Relaxed surfaces of In2TiSe5 (C2/m)

Miller indices refer to the conventional cell with roughly a = 33.5 Å, b = 3.9 Å, c = 7.8 Å, beta = 126.4°. A slab's termination, or an adsorbate's site, needn't be the most stable one. Unless it was free, the lattice is the bulk crystal's, which may come from another functional.

A (001) slab (8 In, 20 Se and 4 Ti atoms), relaxed in r2SCAN with the first 12 atoms held:
32
Lattice="3.8926 0 0 1.9463 16.8429 0 0 0 25.6801" pbc="T T F"
Se 3.893 9.359 11.013
Se 1.946 12.407 11.057
Se 3.893 15.561 11.176
Se 1.946 5.936 11.271
Se 3.893 1.924 11.502
In 3.893 4.458 11.955
In 3.893 9.472 13.725
Se 3.893 12.006 14.178
Se 1.946 7.994 14.409
Se 1.946 15.211 14.504
Se 1.946 1.522 14.623
Se 3.893 4.571 14.667
Se 3.893 7.3 7.842
Se 1.946 3.327 7.871
Se 1.946 10.663 8.056
Se 3.893 13.777 8.197
Se 1.946 16.784 8.271
In 3.893 4.865 8.449
In 1.946 8.387 9.41
Ti 3.893 11.742 9.46
In 1.946 1.117 9.729
Ti 1.946 14.696 9.842
Ti 3.893 16.076 15.838
In 1.946 12.813 15.951
Ti 3.893 2.188 16.22
In 1.946 5.543 16.27
In 3.893 9.065 17.231
Se 3.893 13.988 17.409
Se 3.893 0.153 17.483
Se 1.946 3.266 17.624
Se 3.893 6.629 17.838
Se 1.946 10.603 17.81

A (201) slab (12 In, 30 Se and 6 Ti atoms), relaxed in r2SCAN with the first 18 atoms held:
48
Lattice="3.8926 0 0 1.9463 22.412 0 0 0 28.9988" pbc="T T F"
Se 3.893 7.622 12.141
Se 3.893 17.437 12.067
Se 1.946 4.687 12.966
In 1.946 9.254 13.222
Se 1.946 14.229 13.288
Se 3.893 1.629 13.749
Ti 3.893 5.934 14.306
Se 3.893 20.876 14.348
In 3.893 13.007 14.364
In 3.893 18.317 14.635
Ti 1.946 2.979 14.692
Se 3.893 10.448 14.65
Se 1.946 7.283 15.25
Se 1.946 17.095 15.711
In 1.946 22.07 15.777
Se 3.893 4.225 16.033
Se 1.946 1.29 16.858
Se 3.893 13.887 16.932
Se 3.893 1.501 7.486
Se 3.893 20.946 8.076
Se 1.946 7.865 8.244
Se 1.946 17.843 8.809
In 1.946 2.826 8.868
Ti 1.946 22.268 9.415
In 3.893 6.882 9.48
Se 3.893 14.567 9.61
Ti 3.893 19.299 9.816
Se 3.893 4.295 9.935
Se 1.946 0.873 10.725
Se 1.946 10.772 10.81
In 1.946 16.071 10.78
In 3.893 12.422 10.923
Se 1.946 20.365 11.143
Se 1.946 10.959 17.856
In 3.893 18.902 18.076
In 1.946 15.253 18.218
Se 1.946 20.552 18.188
Se 3.893 8.04 18.274
Se 1.946 4.617 19.063
Ti 3.893 12.025 19.183
Se 3.893 16.757 19.389
In 1.946 2.03 19.519
Ti 1.946 9.056 19.584
In 3.893 6.086 20.131
Se 1.946 13.482 20.19
Se 3.893 1.048 20.755
Se 3.893 10.378 20.923
Se 1.946 7.412 21.513

A (100) slab (4 In, 10 Se and 2 Ti atoms), relaxed in r2SCAN with the first 6 atoms held:
16
Lattice="3.8926 0 0 0 7.8869 0 0 0 28.4981" pbc="T T F"
Se 0 0.152 12.891
Se 0 3.602 13.128
Ti 1.946 1.956 13.198
Ti 0 7.73 15.3
Se 1.946 6.085 15.37
Se 1.946 1.648 15.607
Se 0 0.136 7.109
In 1.946 7.657 8.627
Se 1.946 1.948 10.422
In 0 3.861 10.447
Se 1.946 5.678 10.366
Se 0 4.009 18.132
In 1.946 5.826 18.051
Se 0 7.739 18.077
In 0 2.03 19.871
Se 1.946 1.663 21.389
